Relaxed structures from a DFT study of the ligand transfer O* + NbCl5 → O-NbCl4* + Cl*, which hands Cl to a top Mo atom (originally bonded to 6 O) on bare α-MoO3(010)

They can include metastable forms and reference structures, such as a clean host or a free molecule. Learned potentials proposed many of the starting structures, and made any amorphous part.

A slab (Cl5Mo18NbO54), relaxed in r2SCAN+rVV10 with the first 27 atoms held:
78
Lattice="11.0355 0 0 0 11.7096 0 0 0 22.5" pbc="T T F"
O 2.753 3.767 6
O 6.432 3.767 6
O 10.111 3.767 6
O 2.753 7.671 6
O 6.432 7.671 6
O 10.111 7.671 6
O 2.753 11.574 6
O 6.432 11.574 6
O 10.111 11.574 6
Mo 2.754 3.602 7.657
Mo 6.432 3.602 7.657
Mo 10.111 3.602 7.657
Mo 2.754 7.505 7.657
Mo 6.432 7.505 7.657
Mo 10.111 7.505 7.657
Mo 2.754 11.409 7.657
Mo 6.432 11.409 7.657
Mo 10.111 11.409 7.657
O 2.754 1.868 7.876
O 6.432 1.868 7.876
O 10.111 1.868 7.876
O 2.754 5.771 7.876
O 6.432 5.771 7.876
O 10.111 5.771 7.876
O 2.754 9.674 7.876
O 6.432 9.674 7.876
O 10.111 9.674 7.876
O 0.914 3.899 8.175
O 4.593 3.897 8.178
O 8.272 3.897 8.177
O 0.915 7.806 8.221
O 4.587 7.797 8.171
O 8.277 7.797 8.17
O 0.915 11.697 8.18
O 4.592 11.699 8.178
O 8.272 11.7 8.179
O 2.756 3.89 10.043
O 6.432 3.891 10.041
O 10.108 3.89 10.043
O 2.752 7.792 10.047
O 6.432 7.798 10.011
O 10.112 7.792 10.044
O 6.432 11.69 10.047
O 10.113 11.696 10.046
O 2.751 11.696 10.05
O 0.914 2.028 10.278
O 4.593 2.013 10.31
O 8.271 2.014 10.31
O 0.914 5.914 10.312
O 4.592 5.922 10.308
O 8.272 5.922 10.308
O 0.914 9.813 10.317
O 4.586 9.819 10.316
O 8.278 9.818 10.314
Mo 0.914 8.083 10.507
Mo 0.914 0.301 10.561
Mo 4.594 0.28 10.572
Mo 8.271 0.28 10.57
Mo 0.914 4.179 10.566
Mo 4.593 4.186 10.565
Mo 8.272 4.186 10.565
Mo 4.605 8.083 10.565
Mo 8.26 8.083 10.564
O 4.602 0.143 12.23
O 8.267 0.142 12.228
O 0.911 0.185 12.219
O 0.914 4.014 12.221
O 4.599 4.039 12.223
O 8.266 4.039 12.223
O 0.912 7.91 12.195
O 4.674 7.934 12.218
O 8.195 7.935 12.218
Cl 2.542 9.586 14.023
Cl 10.329 9.585 14.037
Cl 2.546 6.325 14.106
Cl 10.327 6.324 14.121
Nb 0.919 7.96 14.461
Cl 0.931 8.026 16.709

A slab (Cl5Mo18NbO54), relaxed in r2SCAN+rVV10 with the first 27 atoms held:
78
Lattice="11.0355 0 0 0 11.7096 0 0 0 22.5" pbc="T T F"
O 2.753 3.767 6
O 6.432 3.767 6
O 10.111 3.767 6
O 2.753 7.671 6
O 6.432 7.671 6
O 10.111 7.671 6
O 2.753 11.574 6
O 6.432 11.574 6
O 10.111 11.574 6
Mo 2.754 3.602 7.657
Mo 6.432 3.602 7.657
Mo 10.111 3.602 7.657
Mo 2.754 7.505 7.657
Mo 6.432 7.505 7.657
Mo 10.111 7.505 7.657
Mo 2.754 11.409 7.657
Mo 6.432 11.409 7.657
Mo 10.111 11.409 7.657
O 2.754 1.868 7.876
O 6.432 1.868 7.876
O 10.111 1.868 7.876
O 2.754 5.771 7.876
O 6.432 5.771 7.876
O 10.111 5.771 7.876
O 2.754 9.674 7.876
O 6.432 9.674 7.876
O 10.111 9.674 7.876
O 0.914 3.899 8.175
O 4.593 3.897 8.177
O 8.272 3.897 8.177
O 0.914 7.806 8.221
O 4.587 7.797 8.171
O 8.278 7.797 8.171
O 0.914 11.697 8.179
O 4.592 11.699 8.179
O 8.272 11.7 8.178
O 2.757 3.89 10.044
O 6.432 3.891 10.042
O 10.108 3.89 10.044
O 2.752 7.792 10.046
O 6.432 7.798 10.011
O 10.112 7.792 10.046
O 2.751 11.695 10.047
O 6.432 11.69 10.046
O 10.113 11.696 10.047
O 0.914 2.028 10.277
O 4.594 2.013 10.309
O 8.271 2.013 10.309
O 0.914 5.913 10.313
O 4.593 5.921 10.309
O 8.272 5.921 10.309
O 0.914 9.812 10.316
O 4.586 9.818 10.314
O 8.278 9.818 10.314
Mo 0.914 8.083 10.507
Mo 0.914 0.3 10.56
Mo 4.593 0.28 10.569
Mo 8.271 0.28 10.569
Mo 0.914 4.178 10.566
Mo 4.593 4.185 10.566
Mo 8.272 4.185 10.566
Mo 4.604 8.083 10.564
Mo 8.26 8.083 10.564
O 4.6 0.142 12.227
O 8.263 0.142 12.228
O 0.914 0.184 12.219
O 0.914 4.013 12.221
O 4.598 4.039 12.223
O 8.266 4.039 12.223
O 0.914 7.911 12.195
O 4.672 7.935 12.218
O 8.193 7.935 12.218
Cl 2.539 9.581 14.034
Cl 10.326 9.581 14.036
Cl 2.542 6.321 14.11
Cl 10.323 6.321 14.111
Nb 0.915 7.956 14.462
Cl 0.916 8.016 16.71

A slab (Cl5Mo18NbO54), relaxed in r2SCAN+rVV10 with the first 27 atoms held:
78
Lattice="11.0355 0 0 0 11.7096 0 0 0 22.5" pbc="T T F"
O 2.753 3.767 6
O 6.432 3.767 6
O 10.111 3.767 6
O 2.753 7.671 6
O 6.432 7.671 6
O 10.111 7.671 6
O 2.753 11.574 6
O 6.432 11.574 6
O 10.111 11.574 6
Mo 2.754 3.602 7.657
Mo 6.432 3.602 7.657
Mo 10.111 3.602 7.657
Mo 2.754 7.505 7.657
Mo 6.432 7.505 7.657
Mo 10.111 7.505 7.657
Mo 2.754 11.409 7.657
Mo 6.432 11.409 7.657
Mo 10.111 11.409 7.657
O 2.754 1.868 7.876
O 6.432 1.868 7.876
O 10.111 1.868 7.876
O 2.754 5.771 7.876
O 6.432 5.771 7.876
O 10.111 5.771 7.876
O 2.754 9.674 7.876
O 6.432 9.674 7.876
O 10.111 9.674 7.876
O 0.91 11.679 8.046
O 4.61 0.007 8.201
O 0.921 3.871 8.205
O 4.582 3.872 8.203
O 8.275 3.898 8.182
O 0.918 7.824 8.187
O 4.589 7.797 8.197
O 8.277 7.789 8.184
O 8.261 11.707 8.194
O 2.854 0.023 9.995
O 6.431 3.943 10.046
O 6.445 7.694 10.007
O 2.739 7.833 10.049
O 6.389 11.691 9.967
O 10.171 3.888 10.061
O 0.938 5.993 10.067
O 10.13 7.829 10.053
O 2.657 3.787 10.194
O 4.467 5.854 10.165
O 10.013 11.603 10.174
O 8.26 2.066 10.251
O 8.339 5.884 10.297
O 4.621 2.054 10.396
O 4.633 9.75 10.435
O 8.185 9.774 10.365
Mo 4.506 0.295 10.506
Mo 8.198 0.32 10.535
Mo 0.93 7.988 10.543
Mo 4.636 8.011 10.538
O 0.917 9.823 10.465
Mo 8.277 4.149 10.568
Mo 4.596 4.158 10.583
Mo 0.902 4.335 10.607
Mo 8.261 8.05 10.572
Mo 0.395 11.251 11.62
Cl 0.162 1.845 11.922
O 4.479 0.065 12.248
O 8.04 0.215 12.193
O 8.27 4.02 12.228
O 4.74 4.209 12.239
O 0.915 7.707 12.182
O 4.705 7.667 12.167
O 8.255 7.863 12.229
O 0.873 4.57 12.257
O 1.881 11.35 12.587
O 10.4 10.551 12.714
Cl 2.943 2.266 13.546
Nb 3.336 0.028 14.037
Cl 3.507 9.436 14.048
Cl 5.241 0.38 15.229
Cl 1.778 0.052 15.703

A slab (Cl5Mo18NbO54), relaxed in r2SCAN+rVV10 with the first 27 atoms held:
78
Lattice="11.0355 0 0 0 11.7096 0 0 0 22.5" pbc="T T F"
O 2.753 3.767 6
O 6.432 3.767 6
O 10.111 3.767 6
O 2.753 7.671 6
O 6.432 7.671 6
O 10.111 7.671 6
O 2.753 11.574 6
O 6.432 11.574 6
O 10.111 11.574 6
Mo 2.754 3.602 7.657
Mo 6.432 3.602 7.657
Mo 10.111 3.602 7.657
Mo 2.754 7.505 7.657
Mo 6.432 7.505 7.657
Mo 10.111 7.505 7.657
Mo 2.754 11.409 7.657
Mo 6.432 11.409 7.657
Mo 10.111 11.409 7.657
O 2.754 1.868 7.876
O 6.432 1.868 7.876
O 10.111 1.868 7.876
O 2.754 5.771 7.876
O 6.432 5.771 7.876
O 10.111 5.771 7.876
O 2.754 9.674 7.876
O 6.432 9.674 7.876
O 10.111 9.674 7.876
O 0.907 11.678 8.062
O 4.607 0.002 8.156
O 8.268 -0.001 8.196
O 0.912 3.9 8.211
O 4.596 3.91 8.163
O 8.278 3.897 8.184
O 4.575 7.784 8.186
O 8.279 7.784 8.177
O 0.915 7.806 8.288
O 6.42 11.685 9.945
O 2.8 0 10.012
O 2.75 3.938 10.021
O 6.432 7.753 10.02
O 10.117 7.801 10.027
O 10.132 3.836 10.06
O 6.452 3.945 10.057
O 2.702 7.821 10.108
O 10.068 11.662 10.055
O 1.091 1.946 10.348
O 8.246 2.035 10.343
O 4.612 2.107 10.269
O 4.576 5.918 10.3
O 8.339 5.905 10.279
O 4.62 9.774 10.296
O 8.259 9.779 10.319
O 0.884 5.917 10.438
O 0.846 9.839 10.404
Mo 4.503 0.338 10.479
Mo 8.173 0.291 10.534
Mo 0.885 8.133 10.489
Mo 8.243 8.052 10.542
Mo 0.926 4.172 10.563
Mo 4.592 4.166 10.571
Mo 8.285 4.171 10.57
Mo 4.598 8.062 10.57
Mo 0.575 0.457 11.082
O 4.623 0.15 12.137
O 8.077 0.065 12.186
O 0.962 3.92 12.215
O 4.568 4.058 12.235
O 8.281 4.07 12.237
O 4.647 7.933 12.234
O 8.223 7.871 12.206
O 10.692 1.089 12.32
O 0.76 7.958 12.263
Cl 1.888 11.127 12.719
Cl 10.32 5.96 13.904
Cl 10.013 9.759 13.871
Nb 0.271 7.947 14.245
Cl 2.505 8.001 14.584
Cl 10.87 7.964 16.49
